Relaxed structures from a DFT study of these cases:
- tetrakis(dimethylamido)hafnium adsorbed on a full inhibitor layer of tris(dimethylamino)(methyl)silane (bound by SiMe(NMe2)3 + H* → SiC5H15N2* + C2H7N; 1.4 per nm²) on amorphous SiO2 with 4.1 OH per nm²
- the reaction O-H* + Hf(NMe2)4 → O-Hf(NMe2)3* + HNMe2 (Hf(NMe2)4 = tetrakis(dimethylamido)hafnium) at a full inhibitor layer of tris(dimethylamino)(methyl)silane (bound by SiMe(NMe2)3 + H* → SiC5H15N2* + C2H7N; 1.4 per nm²) on amorphous SiO2 with 4.1 OH per nm²
- the reaction O-[C5H15N2Si]* + Hf(NMe2)4 → O-Hf(NMe2)3* + [C5H15N2Si]NMe2 (Hf(NMe2)4 = tetrakis(dimethylamido)hafnium) at a full inhibitor layer of tris(dimethylamino)(methyl)silane (bound by SiMe(NMe2)3 + H* → SiC5H15N2* + C2H7N; 1.4 per nm²) on amorphous SiO2 with 4.1 OH per nm²
- tetrakis(dimethylamido)hafnium adsorbed on a full inhibitor layer of tris(dimethylamino)(methyl)silane (bound by SiMe(NMe2)3 + H* → SiC5H15N2* + C2H7N; 1.4 per nm²), less one molecule per cell, on amorphous SiO2 with 4.1 OH per nm²
- the reaction O-[C5H15N2Si]* + Hf(NMe2)4 → O-Hf(NMe2)3* + [C5H15N2Si]NMe2 (Hf(NMe2)4 = tetrakis(dimethylamido)hafnium) at a full inhibitor layer of tris(dimethylamino)(methyl)silane (bound by SiMe(NMe2)3 + H* → SiC5H15N2* + C2H7N; 1.4 per nm²), less one molecule per cell, on amorphous SiO2 with 4.1 OH per nm²
- the reaction O-H* + Hf(NMe2)4 → O-Hf(NMe2)3* + HNMe2 (Hf(NMe2)4 = tetrakis(dimethylamido)hafnium) at a full inhibitor layer of tris(dimethylamino)(methyl)silane (bound by SiMe(NMe2)3 + H* → SiC5H15N2* + C2H7N; 1.4 per nm²), less one molecule per cell, on amorphous SiO2 with 4.1 OH per nm²

They can include metastable forms and reference structures, such as a clean host or a free molecule. Learned potentials proposed many of the starting structures, and made any amorphous part.

A slab (C18H64HfN8O60Si31), relaxed in r2SCAN+rVV10 with the first 34 atoms held:
182
Lattice="12.0481 0 0 -0.1842 12.0409 0 0 0 30" pbc="T T F"
H 6.495 8.504 6
H 1.397 2.37 6.221
H 5.891 4.253 6.189
H 11.44 11.547 6.236
O 0.269 11.591 6.618
O 0.771 2.226 6.933
O 8.161 3.645 7.092
H 10.633 4.226 7.212
Si 6.606 3.958 7.436
Si 6.571 8.685 7.449
Si 0.771 0.764 7.654
O 7.192 10.182 7.744
H 2.94 4.14 7.884
Si 9.444 3.98 8.027
O 5.941 2.668 8.148
O 7.549 7.546 8.092
O 5.076 8.57 8.086
O 2.237 0.405 8.21
O 6.488 5.182 8.481
O 9.145 0.083 8.704
O 11.695 0.874 8.784
O 9.067 5.368 8.81
O 3.884 10.753 8.875
O 9.703 2.679 8.951
Si 7.654 6.183 8.968
Si 7.948 10.878 9.001
Si 3.326 0.06 9.346
Si 10.2 1.178 9.301
Si 4.285 9.267 9.312
O 8.806 9.659 9.647
O 2.968 8.441 9.835
O 6.863 11.426 10.101
O 5.329 9.28 10.562
O 2.308 11.819 10.685
Si 3.029 4.295 9.319
O 3.057 5.892 9.432
O 4.474 1.16 9.661
Si 5.364 2.511 9.66
O 4.387 3.74 9.996
O 1.81 3.586 10.118
O 7.344 6.407 10.547
Si 2.856 7.01 10.546
O 6.551 2.625 10.768
O 10.36 1.107 10.905
O 1.397 6.75 11.204
Si 9.163 9.491 11.229
O 11.76 3.278 11.544
O 10.623 10.074 11.524
Si 1.329 3.308 11.641
O 4.125 7.03 11.57
O 9.063 3.2 11.737
O 9.014 7.969 11.709
Si 7.083 11.515 11.707
Si 10.471 2.384 11.905
Si 4.976 8.386 11.913
O 7.974 0.878 12.027
Si 7.632 2.455 11.957
Si 7.696 7.061 11.983
Si 1.989 0.278 12.131
O 8.106 10.345 12.113
O 1.977 1.912 12.189
O 0.298 11.831 12.366
O 6.409 7.936 12.506
O 1.766 4.569 12.592
Si 1.168 6.093 12.674
O 5.818 11.423 12.719
Si 11.379 10.637 12.833
O 4.02 9.243 12.894
O 8.044 6.027 13.179
O 11.707 6.041 13.259
O 2.716 11.582 13.253
O 10.708 1.889 13.419
O 7.123 2.831 13.447
O 0.162 9.373 13.383
O 1.893 7.204 13.629
O 10.35 11.304 13.918
H 4.146 6.427 14.04
Si 3.328 10.25 13.961
H 5.459 5.271 14.297
Si 1.068 8.431 14.339
Si 5.866 11.416 14.37
Si 10.28 0.773 14.504
C 4.539 5.672 14.723
Si 8.392 6.477 14.721
H 7.965 10.683 14.654
O 8.7 0.993 14.785
H 2.939 1.962 14.764
Si 7.375 1.954 14.807
H 1.33 2.702 14.802
H 3.8 4.859 14.762
O 8.367 8.084 14.839
H 7.575 8.635 14.773
O 6.157 0.885 14.928
Si 11.471 6.185 14.894
O 2.231 9.449 14.861
O 7.062 10.447 14.901
O 4.504 10.769 14.937
O 9.89 6.042 15.142
O 0.031 7.667 15.33
C 2.17 2.382 15.421
O 0.274 5.088 15.676
O 7.389 5.71 15.74
O 11.105 0.971 15.855
H 2.587 3.284 15.893
H 7.415 3.902 15.931
N 4.778 6.23 16.04
O 7.441 2.937 16.067
H -0.015 4.256 16.162
H 3.181 7.604 16.245
N 1.746 1.395 16.399
H 3.626 0.469 16.456
H 2.784 5.935 16.683
C 3.577 6.695 16.71
Si 6.241 6.119 16.895
Si 0.149 1.427 16.988
H 9.699 2.892 16.977
H 9.894 8.405 16.996
H 6.709 8.549 17.022
H 10.846 9.887 17.01
H 9.071 9.963 16.953
H 7.447 11.954 16.966
C 2.861 0.835 17.145
H 4.37 4.064 17.309
N 11.768 3.092 17.363
C 9.919 9.429 17.39
C 10.367 3.366 17.695
H 10.18 4.445 17.664
C 6.761 7.704 17.712
H 5.332 10.782 17.74
H 3.34 1.577 17.802
H 5.561 2.858 17.814
H 3.787 6.925 17.758
H 2.353 12.035 17.76
C 7.779 0.191 18.015
H 1.652 3.476 18.123
C 5.132 3.839 18.055
N 6.144 4.875 18.064
H 7.787 7.662 18.087
H 8.866 0.285 18.168
H 7.352 1.193 18.166
H 0.012 11.339 18.258
C 0.61 3.698 18.362
H 0.488 4.785 18.355
C 0 0.349 18.482
H 6.115 7.928 18.565
H 10.106 3.008 18.701
H 7.698 3.652 18.799
N 9.85 9.45 18.835
C 5.598 11.11 18.756
H 5.263 0.024 18.934
H 11.048 0.398 18.922
N 7.025 11.247 18.916
H 4.643 3.764 19.037
C 7.205 4.61 19.014
H 7.964 5.394 18.977
H 10.927 7.648 19.086
H -0.127 9.11 19.177
H 0.708 0.663 19.253
H 0.396 3.335 19.376
C 10.931 8.695 19.429
H 5.209 10.373 19.461
H 6.819 4.566 20.042
Hf 8.486 10.405 20.013
H 8.468 7.299 20.432
H 10.848 8.677 20.522
H 8.118 1.39 20.639
H 9.772 1.981 20.901
N 9.324 11.93 21.108
C 9.022 1.243 21.236
H 6.871 7.099 21.166
C 7.843 7.604 21.274
N 7.703 9.041 21.307
H 11.523 0.372 21.557
H 10.91 10.712 21.764
C 10.533 11.733 21.877
H 8.306 7.218 22.196
H 8.779 1.496 22.281
H 5.92 9.073 22.45
C 6.941 9.483 22.458
H 6.859 10.574 22.473
H 10.37 11.907 22.951
H 7.41 9.174 23.405

A slab (C18H64HfN8O60Si31), relaxed in r2SCAN+rVV10 with the first 34 atoms held:
182
Lattice="12.0481 0 0 -0.1842 12.0409 0 0 0 30" pbc="T T F"
H 6.495 8.504 6
H 1.397 2.37 6.221
H 5.891 4.253 6.189
H 11.44 11.547 6.236
O 0.269 11.591 6.618
O 0.771 2.226 6.933
O 8.161 3.645 7.092
H 10.633 4.226 7.212
Si 6.606 3.958 7.436
Si 6.571 8.685 7.449
Si 0.771 0.764 7.654
O 7.192 10.182 7.744
H 2.94 4.14 7.884
Si 9.444 3.98 8.027
O 5.941 2.668 8.148
O 7.549 7.546 8.092
O 5.076 8.57 8.086
O 2.237 0.405 8.21
O 6.488 5.182 8.481
O 9.145 0.083 8.704
O 11.695 0.874 8.784
O 9.067 5.368 8.81
O 3.884 10.753 8.875
O 9.703 2.679 8.951
Si 7.654 6.183 8.968
Si 7.948 10.878 9.001
Si 3.326 0.06 9.346
Si 10.2 1.178 9.301
Si 4.285 9.267 9.312
O 8.806 9.659 9.647
O 2.968 8.441 9.835
O 6.863 11.426 10.101
O 5.329 9.28 10.562
O 2.308 11.819 10.685
Si 3.03 4.29 9.319
O 3.058 5.887 9.427
O 4.473 1.16 9.66
Si 5.364 2.509 9.661
O 4.389 3.74 9.996
O 1.814 3.573 10.117
O 7.332 6.409 10.541
Si 2.859 7.008 10.54
O 6.542 2.616 10.778
O 10.352 1.101 10.904
O 1.395 6.753 11.186
Si 9.158 9.489 11.232
O 11.755 3.267 11.531
O 10.612 10.074 11.55
Si 1.323 3.299 11.638
O 4.127 7.025 11.565
O 9.053 3.2 11.722
O 9.011 7.963 11.7
Si 7.078 11.509 11.712
Si 10.459 2.384 11.896
Si 4.974 8.382 11.91
O 7.972 0.87 12.037
Si 7.63 2.447 11.963
Si 7.69 7.06 11.973
Si 1.984 0.273 12.131
O 8.094 10.334 12.113
O 1.974 1.909 12.201
O 0.289 11.834 12.357
O 6.408 7.937 12.505
O 1.745 4.568 12.581
Si 1.152 6.094 12.651
O 5.813 11.422 12.729
O 4.02 9.235 12.896
Si 11.378 10.644 12.85
O 8.03 6.011 13.154
O 11.678 6.065 13.205
O 2.694 11.558 13.257
O 10.679 1.903 13.414
O 0.169 9.384 13.401
O 7.141 2.822 13.461
O 1.881 7.189 13.62
Si 3.32 10.233 13.966
O 10.376 11.323 13.953
H 5.493 5.263 14.121
H 4.297 6.579 14.118
H 3.771 4.908 14.304
Si 1.063 8.413 14.341
Si 5.86 11.416 14.382
Si 10.289 0.796 14.519
C 4.565 5.616 14.57
Si 8.376 6.459 14.696
H 7.618 8.659 14.726
O 8.705 0.976 14.825
Si 7.382 1.948 14.825
Si 11.448 6.164 14.843
O 8.379 8.067 14.807
O 6.161 0.883 14.944
H 2.943 1.691 14.886
H 1.483 2.696 14.94
O 2.239 9.414 14.874
O 7.054 10.451 14.92
O 4.494 10.767 14.938
H 7.954 10.793 14.85
O 9.87 6.006 15.111
O 0.009 7.639 15.311
C 2.279 2.26 15.546
O 0.26 5.029 15.556
O 7.352 5.711 15.706
O 11.132 1.059 15.847
H 7.424 3.901 15.924
H 2.866 3.089 15.969
N 4.688 5.706 16.013
O 7.451 2.939 16.079
H -0.023 4.247 16.137
H 9.621 9.329 16.238
H 2.623 5.445 16.344
H 3.152 7.13 16.417
H 6.085 8.531 16.441
N 1.733 1.4 16.584
H 3.437 0.178 16.736
C 3.445 6.096 16.661
Si 6.146 6.092 16.811
H 11.165 9.915 16.861
Si 0.103 1.508 17.048
H 9.684 2.974 17.032
C 10.087 9.855 17.079
H 9.702 10.88 17.107
C 6.343 7.881 17.28
H 7.528 0.301 17.443
C 2.768 0.762 17.378
N 11.763 3.2 17.361
H 4.902 3.667 17.523
H 9.683 7.221 17.544
H 10.181 4.582 17.568
H 7.356 8.144 17.599
C 10.367 3.509 17.691
H 3.544 6.021 17.747
H 7.099 10.628 17.805
H 3.386 1.502 17.909
H 2.334 0.088 18.115
H 1.656 3.603 18.084
H 11.304 7.69 18.071
H 5.659 8.12 18.098
N 6.236 5.123 18.211
C 7.055 11.636 18.237
C 0.619 3.836 18.329
H 0.496 4.922 18.286
C 10.235 7.793 18.307
N 9.83 9.183 18.341
H 6.271 3.018 18.431
C 5.559 3.85 18.372
H 11.87 11.487 18.443
H 6.001 11.84 18.487
C 11.8 0.5 18.557
H 10.131 3.244 18.73
H 10.73 0.55 18.784
H 8.357 1.799 19.212
H 7.551 6.424 19.219
H 4.959 3.852 19.293
H 7.98 4.705 19.34
C 7.141 5.416 19.303
H 10.054 7.311 19.274
H 0.29 0.882 19.428
H 0.413 3.509 19.357
N 7.926 11.751 19.392
Hf 8.925 10.065 19.935
C 8.082 1.038 19.958
H 5.868 9.521 20.151
H 7.08 1.305 20.328
H 6.615 5.349 20.264
H 0.059 9.797 20.35
H 5.805 7.81 20.606
H 8.783 1.117 20.793
C 6.228 8.79 20.879
N 7.674 8.765 20.91
C 11.794 10.238 21.298
N 10.372 10.483 21.292
H 0.32 11.166 21.447
H 7.872 6.796 21.679
C 8.169 7.832 21.9
H 9.262 7.861 21.948
H 5.804 9.061 21.859
H 0.035 9.549 22.107
C 9.902 11.037 22.546
H 8.813 11.169 22.528
H 10.349 12.02 22.755
H 7.788 8.067 22.907
H 10.134 10.38 23.398

A slab (C18H64HfN8O60Si31), relaxed in r2SCAN+rVV10 with the first 34 atoms held:
182
Lattice="12.0481 0 0 -0.1842 12.0409 0 0 0 30" pbc="T T F"
H 6.495 8.504 6
H 1.397 2.37 6.221
H 5.891 4.253 6.189
H 11.44 11.547 6.236
O 0.269 11.591 6.618
O 0.771 2.226 6.933
O 8.161 3.645 7.092
H 10.633 4.226 7.212
Si 6.606 3.958 7.436
Si 6.571 8.685 7.449
Si 0.771 0.764 7.654
O 7.192 10.182 7.744
H 2.94 4.14 7.884
Si 9.444 3.98 8.027
O 5.941 2.668 8.148
O 7.549 7.546 8.092
O 5.076 8.57 8.086
O 2.237 0.405 8.21
O 6.488 5.182 8.481
O 9.145 0.083 8.704
O 11.695 0.874 8.784
O 9.067 5.368 8.81
O 3.884 10.753 8.875
O 9.703 2.679 8.951
Si 7.654 6.183 8.968
Si 7.948 10.878 9.001
Si 3.326 0.06 9.346
Si 10.2 1.178 9.301
Si 4.285 9.267 9.312
O 8.806 9.659 9.647
O 2.968 8.441 9.835
O 6.863 11.426 10.101
O 5.329 9.28 10.562
O 2.308 11.819 10.685
Si 3.03 4.289 9.32
O 3.052 5.887 9.428
O 4.473 1.161 9.66
Si 5.365 2.509 9.662
O 4.391 3.742 9.996
O 1.815 3.569 10.117
O 7.332 6.41 10.541
Si 2.858 7.008 10.54
O 6.545 2.615 10.777
O 10.355 1.101 10.904
O 1.397 6.757 11.192
Si 9.159 9.489 11.232
O 11.758 3.264 11.535
O 10.613 10.075 11.549
Si 1.326 3.297 11.64
O 4.13 7.024 11.561
O 9.056 3.199 11.726
O 9.013 7.962 11.7
Si 7.078 11.508 11.712
Si 10.462 2.382 11.899
Si 4.975 8.381 11.91
O 7.973 0.869 12.036
Si 7.632 2.446 11.962
Si 7.692 7.059 11.973
Si 1.986 0.272 12.133
O 8.094 10.333 12.113
O 1.978 1.908 12.204
O 0.29 11.835 12.361
O 6.408 7.935 12.505
O 1.749 4.568 12.581
Si 1.155 6.093 12.654
O 5.813 11.422 12.729
O 4.019 9.232 12.896
Si 11.379 10.642 12.85
O 8.032 6.008 13.153
O 11.682 6.063 13.209
O 2.698 11.557 13.257
O 10.684 1.898 13.417
O 0.172 9.382 13.397
O 7.136 2.82 13.458
O 1.884 7.188 13.623
Si 3.323 10.231 13.966
O 10.375 11.318 13.954
H 5.498 5.214 14.139
H 4.273 6.503 14.093
H 3.784 4.829 14.342
Si 1.065 8.413 14.341
Si 5.862 11.415 14.382
Si 10.288 0.793 14.521
C 4.564 5.563 14.579
Si 8.378 6.459 14.695
H 7.624 8.663 14.72
O 8.703 0.977 14.823
Si 7.379 1.948 14.823
Si 11.45 6.166 14.847
O 8.383 8.066 14.798
O 6.159 0.881 14.947
H 2.931 1.704 14.882
O 2.239 9.416 14.874
O 7.06 10.452 14.919
O 4.498 10.762 14.938
H 7.958 10.801 14.851
H 1.487 2.73 14.974
O 9.872 6.006 15.113
O 0.007 7.645 15.31
C 2.282 2.265 15.562
O 0.263 5.039 15.569
O 7.353 5.711 15.705
O 11.126 1.049 15.854
H 7.424 3.905 15.921
H 2.886 3.074 16.002
N 4.692 5.706 16.017
O 7.447 2.942 16.075
H -0.022 4.251 16.136
H 9.603 9.302 16.26
H 2.634 5.418 16.372
H 3.134 7.113 16.394
H 6.071 8.535 16.442
N 1.732 1.389 16.585
H 3.424 0.148 16.707
C 3.447 6.092 16.664
Si 6.15 6.096 16.812
H 11.157 9.884 16.862
H 9.685 2.964 17.023
Si 0.102 1.498 17.052
C 10.08 9.833 17.091
H 9.701 10.86 17.115
C 6.347 7.887 17.278
C 2.765 0.728 17.362
N 11.763 3.19 17.362
H 7.576 0.326 17.458
H 4.929 3.662 17.522
H 10.179 4.572 17.565
H 9.685 7.205 17.579
H 7.364 8.155 17.58
C 10.365 3.498 17.686
H 3.556 6.049 17.751
H 7.117 10.651 17.794
H 3.394 1.454 17.901
H 2.329 0.047 18.092
H 1.655 3.61 18.078
H 11.306 7.674 18.109
H 5.677 8.124 18.108
N 6.244 5.133 18.216
C 7.078 11.655 18.237
C 0.617 3.836 18.325
H 0.486 4.922 18.278
C 10.235 7.783 18.34
H 6.295 3.03 18.449
C 5.576 3.855 18.377
N 9.832 9.174 18.361
H -0.177 11.471 18.433
H 6.023 11.871 18.47
C 11.802 0.484 18.558
H 10.123 3.23 18.724
H 10.733 0.534 18.791
H 7.534 6.453 19.233
H 8.369 1.797 19.269
H 4.967 3.857 19.292
C 7.138 5.439 19.314
H 10.049 7.312 19.312
H 0.298 0.858 19.429
H 0.416 3.513 19.355
H 7.987 4.739 19.358
N 7.926 11.747 19.41
C 8.078 1.024 19.998
Hf 8.927 10.061 19.952
H 5.872 9.546 20.168
H 6.605 5.365 20.272
H 7.07 1.288 20.355
H 0.057 9.799 20.361
H 5.792 7.832 20.611
H 8.764 1.086 20.846
C 6.223 8.806 20.893
N 7.668 8.768 20.926
C 11.794 10.232 21.314
N 10.371 10.466 21.317
H 0.314 11.163 21.464
H 7.863 6.798 21.693
C 8.157 7.834 21.918
H 5.8 9.074 21.875
H 9.25 7.866 21.972
H 0.046 9.541 22.118
C 9.9 11.004 22.577
H 8.807 11.103 22.573
H 10.32 12.001 22.784
H 7.769 8.069 22.922
H 10.164 10.352 23.424

A slab (C10H40N4O60Si31), relaxed in r2SCAN+rVV10 with the first 34 atoms held:
145
Lattice="12.0481 0 0 -0.1842 12.0409 0 0 0 27.5" pbc="T T F"
H 6.495 8.504 6
H 1.397 2.37 6.221
H 5.891 4.253 6.189
H 11.44 11.547 6.235
O 0.269 11.591 6.618
O 0.771 2.226 6.933
O 8.161 3.645 7.092
H 10.633 4.226 7.212
Si 6.606 3.958 7.436
Si 6.571 8.685 7.449
Si 0.771 0.764 7.654
O 7.192 10.182 7.743
H 2.94 4.14 7.884
Si 9.444 3.98 8.027
O 5.941 2.668 8.148
O 7.549 7.546 8.092
O 5.076 8.57 8.086
O 2.237 0.405 8.21
O 6.488 5.182 8.481
O 9.145 0.083 8.704
O 11.695 0.874 8.784
O 9.067 5.368 8.81
O 3.884 10.753 8.875
O 9.703 2.679 8.951
Si 7.654 6.183 8.968
Si 7.948 10.878 9
Si 3.326 0.06 9.347
Si 10.2 1.178 9.301
Si 4.285 9.267 9.312
O 8.806 9.659 9.647
O 2.968 8.441 9.835
O 6.863 11.426 10.101
O 5.329 9.28 10.562
O 2.308 11.819 10.685
Si 3.031 4.295 9.319
O 3.06 5.891 9.435
O 4.472 1.161 9.66
Si 5.364 2.51 9.661
O 4.389 3.742 9.994
O 1.814 3.583 10.118
O 7.346 6.407 10.548
Si 2.855 7.011 10.548
O 6.543 2.62 10.777
O 10.36 1.108 10.903
O 1.393 6.75 11.199
Si 9.163 9.494 11.228
O 11.759 3.279 11.535
O 10.624 10.078 11.518
Si 1.328 3.307 11.64
O 4.121 7.032 11.577
O 9.056 3.208 11.716
O 9.019 7.971 11.704
Si 7.083 11.514 11.712
Si 10.464 2.394 11.892
Si 4.978 8.385 11.914
O 7.979 0.876 12.027
Si 7.634 2.452 11.959
Si 7.701 7.065 11.981
Si 1.988 0.281 12.127
O 8.104 10.342 12.112
O 1.979 1.915 12.197
O 0.293 11.843 12.358
O 6.412 7.936 12.505
O 1.759 4.569 12.592
Si 1.162 6.094 12.669
O 5.824 11.43 12.735
Si 11.379 10.644 12.825
O 4.03 9.246 12.898
O 8.056 6.045 13.183
O 11.703 6.043 13.259
O 2.703 11.572 13.25
O 10.684 1.906 13.408
O 0.172 9.384 13.373
O 7.147 2.826 13.458
O 1.891 7.205 13.621
O 10.358 11.312 13.913
H 3.998 5.911 13.958
Si 3.331 10.247 13.961
H 5.483 5.009 14.274
Si 1.067 8.434 14.331
Si 5.863 11.427 14.39
Si 10.285 0.781 14.492
C 4.524 5.305 14.7
Si 8.4 6.492 14.727
O 8.709 0.976 14.812
Si 7.392 1.953 14.823
H 7.642 8.68 14.777
H 7.953 10.784 14.836
O 6.168 0.894 14.95
H 1.504 2.778 14.869
H 3.926 4.396 14.865
Si 11.467 6.19 14.894
O 8.408 8.096 14.874
O 2.235 9.442 14.861
O 7.051 10.456 14.933
O 4.49 10.789 14.942
H 2.146 1.14 15.04
O 9.89 6.026 15.151
O 0.022 7.677 15.32
C 1.786 2.01 15.591
O 0.279 5.095 15.675
O 7.374 5.724 15.721
O 11.143 0.999 15.822
H 7.447 3.906 15.94
N 4.716 6.048 15.932
H 2.923 7.159 16.027
O 7.469 2.942 16.078
H 2.632 2.395 16.166
H -0.026 4.295 16.191
C 3.478 6.409 16.597
Si 0.356 1.605 16.688
H 2.815 5.543 16.724
Si 6.166 6.109 16.816
H 6.329 8.576 16.808
H 2.404 11.871 16.945
H 9.737 2.74 17.012
H 4.504 3.896 17.29
N 11.786 3.08 17.393
C 6.533 7.785 17.532
H 1.305 10.583 17.463
H 10.12 4.341 17.648
H 3.681 6.829 17.586
C 10.374 3.276 17.711
C 1.709 11.57 17.729
H 7.58 7.883 17.827
N 0.848 0.52 17.907
H 5.748 2.87 18.014
H 1.652 3.575 18.131
C 5.219 3.826 18.11
N 6.137 4.946 18.068
C 0.602 3.695 18.402
H 5.919 7.971 18.415
H 0.394 4.768 18.465
H 10.133 2.939 18.729
H 2.283 11.454 18.656
H 11.286 11.257 18.791
C 11.978 0.173 18.976
H 7.761 3.96 18.987
H 7.833 5.729 19.027
H 11.21 0.941 19.087
H 4.66 3.815 19.056
C 7.159 4.873 19.09
H 0.45 3.249 19.393
H 0.463 0.089 19.93
H 6.717 4.868 20.096

A slab (C18H64HfN8O60Si31), relaxed in r2SCAN+rVV10 with the first 34 atoms held:
182
Lattice="12.0481 0 0 -0.1842 12.0409 0 0 0 30" pbc="T T F"
H 6.495 8.504 6
H 1.397 2.37 6.221
H 5.891 4.253 6.189
H 11.44 11.547 6.236
O 0.269 11.591 6.618
O 0.771 2.226 6.933
O 8.161 3.645 7.092
H 10.633 4.226 7.212
Si 6.606 3.958 7.436
Si 6.571 8.685 7.449
Si 0.771 0.764 7.654
O 7.192 10.182 7.744
H 2.94 4.14 7.884
Si 9.444 3.98 8.027
O 5.941 2.668 8.148
O 7.549 7.546 8.092
O 5.076 8.57 8.086
O 2.237 0.405 8.21
O 6.488 5.182 8.481
O 9.145 0.083 8.704
O 11.695 0.874 8.784
O 9.067 5.368 8.81
O 3.884 10.753 8.875
O 9.703 2.679 8.951
Si 7.654 6.183 8.968
Si 7.948 10.878 9.001
Si 3.326 0.06 9.346
Si 10.2 1.178 9.301
Si 4.285 9.267 9.312
O 8.806 9.659 9.647
O 2.968 8.441 9.835
O 6.863 11.426 10.101
O 5.329 9.28 10.562
O 2.308 11.819 10.685
Si 3.004 4.29 9.331
O 2.932 5.88 9.516
O 4.468 1.173 9.666
Si 5.364 2.526 9.668
O 4.39 3.768 9.984
O 1.815 3.508 10.111
O 7.337 6.424 10.535
Si 2.803 7.034 10.612
O 6.544 2.652 10.793
O 10.397 1.12 10.899
Si 9.188 9.506 11.219
O 1.39 6.785 11.391
O 10.665 10.061 11.476
O 11.799 3.282 11.61
O 4.115 7.055 11.585
O 9.096 3.211 11.727
Si 1.371 3.287 11.657
O 9.038 7.982 11.692
Si 7.108 11.524 11.709
Si 10.497 2.381 11.919
Si 7.668 2.455 11.949
Si 4.986 8.397 11.913
O 8.024 0.885 11.956
Si 7.715 7.087 11.953
Si 2.016 0.285 12.134
O 8.136 10.356 12.109
O 2.025 1.91 12.231
O 0.318 11.851 12.342
O 6.425 7.945 12.494
O 1.891 4.541 12.569
Si 11.452 10.605 12.773
O 5.87 11.473 12.759
Si 1.272 6.027 12.851
O 4.067 9.274 12.907
O 8.088 6.04 13.118
O 0.316 9.356 13.238
H 4.663 3.733 13.35
H 4.217 5.443 13.337
O 2.74 11.595 13.253
O 10.695 1.844 13.423
O 7.217 2.772 13.47
H 5.92 4.965 13.457
O 11.947 5.749 13.672
C 4.908 4.716 13.769
O 1.99 7.172 13.779
O 10.424 11.22 13.884
Si 3.367 10.28 13.966
Si 1.12 8.458 14.327
Si 5.896 11.444 14.416
Si 10.312 0.684 14.473
O 8.715 0.82 14.733
Si 8.378 6.45 14.677
Si 7.485 1.897 14.827
H 5.589 7.785 14.834
H 7.588 8.647 14.783
H 7.962 10.764 14.828
O 8.34 8.048 14.897
O 2.274 9.478 14.86
O 7.062 10.432 14.934
O 6.213 0.9 15.011
O 4.517 10.819 14.955
O 9.871 6.055 15.125
N 4.81 4.68 15.222
H 2.692 4.859 15.212
Si 11.489 6.25 15.191
H 3.317 3.207 15.312
O -0.036 7.823 15.264
C 3.49 4.239 15.643
O 7.325 5.589 15.579
O 11.119 0.905 15.833
H 7.61 3.838 15.884
C 5.385 7.569 15.887
O 7.749 2.888 16.061
H 4.34 7.816 16.054
H 0.653 10.616 16.1
Si 5.745 5.766 16.153
H 11.122 9.846 16.203
O -0.047 5.557 16.526
H 2.069 6.735 16.545
H 5.997 8.255 16.476
H 0.847 2.443 16.568
H 3.382 4.278 16.725
C 11.842 10.45 16.754
H 2.248 1.383 16.857
H 9.636 5.389 17.053
H 2.58 8.357 17.078
Si 11.395 0.073 17.242
H 9.171 10.187 17.217
C 1.404 1.908 17.335
H 5.481 3.228 17.334
C 2.406 7.319 17.4
H 7.912 11.41 17.439
H 9.437 7.743 17.467
H 7.896 6.888 17.628
H 0.151 9.856 17.598
H 3.379 6.912 17.711
N 5.603 5.28 17.787
C 8.794 10.948 17.903
H 1.82 2.653 18.02
N 9.623 5.713 18.017
C 8.898 6.992 18.046
N 0.532 0.999 18.066
C 5.425 3.893 18.193
N 9.814 11.933 18.211
H 7.879 4.623 18.503
N 1.461 7.259 18.487
H 8.645 1.476 18.594
Hf 11.912 5.994 18.617
H 5.644 7.226 18.591
H 9.394 3.731 18.673
H 4.456 3.752 18.686
H 1.886 11.727 18.741
C 8.921 4.701 18.817
H 8.458 10.437 18.815
H 6.2 3.585 18.908
C 5.586 6.188 18.918
H 10.916 8.886 19.004
C 1.241 0.299 19.127
C 9.488 0.947 19.062
H 8.825 7.325 19.078
H 10.281 1.663 19.272
H 1.999 9.149 19.286
H 2.655 5.096 19.466
H 4.662 6.073 19.499
H 6.425 5.998 19.601
C 1.953 8.085 19.573
N 0.667 4.489 19.712
H 0.375 11.684 19.674
H 1.667 1.011 19.843
H 2.979 7.794 19.849
H 8.963 4.982 19.872
H 9.136 0.535 20.017
H 2.466 3.402 19.959
C 10.802 8.538 20.033
H 0.123 2.492 20.149
C 2.065 4.419 20.084
N 11.111 7.131 20.161
H 10.868 3.668 20.316
H 9.772 8.776 20.349
C 11.941 3.518 20.457
H 1.327 7.987 20.457
H 11.466 9.156 20.661
H 2.219 4.695 21.139
H 0.088 3.599 21.538
C 10.949 6.724 21.539
H 11.206 5.674 21.678
H 9.913 6.869 21.892
H 11.591 7.315 22.215
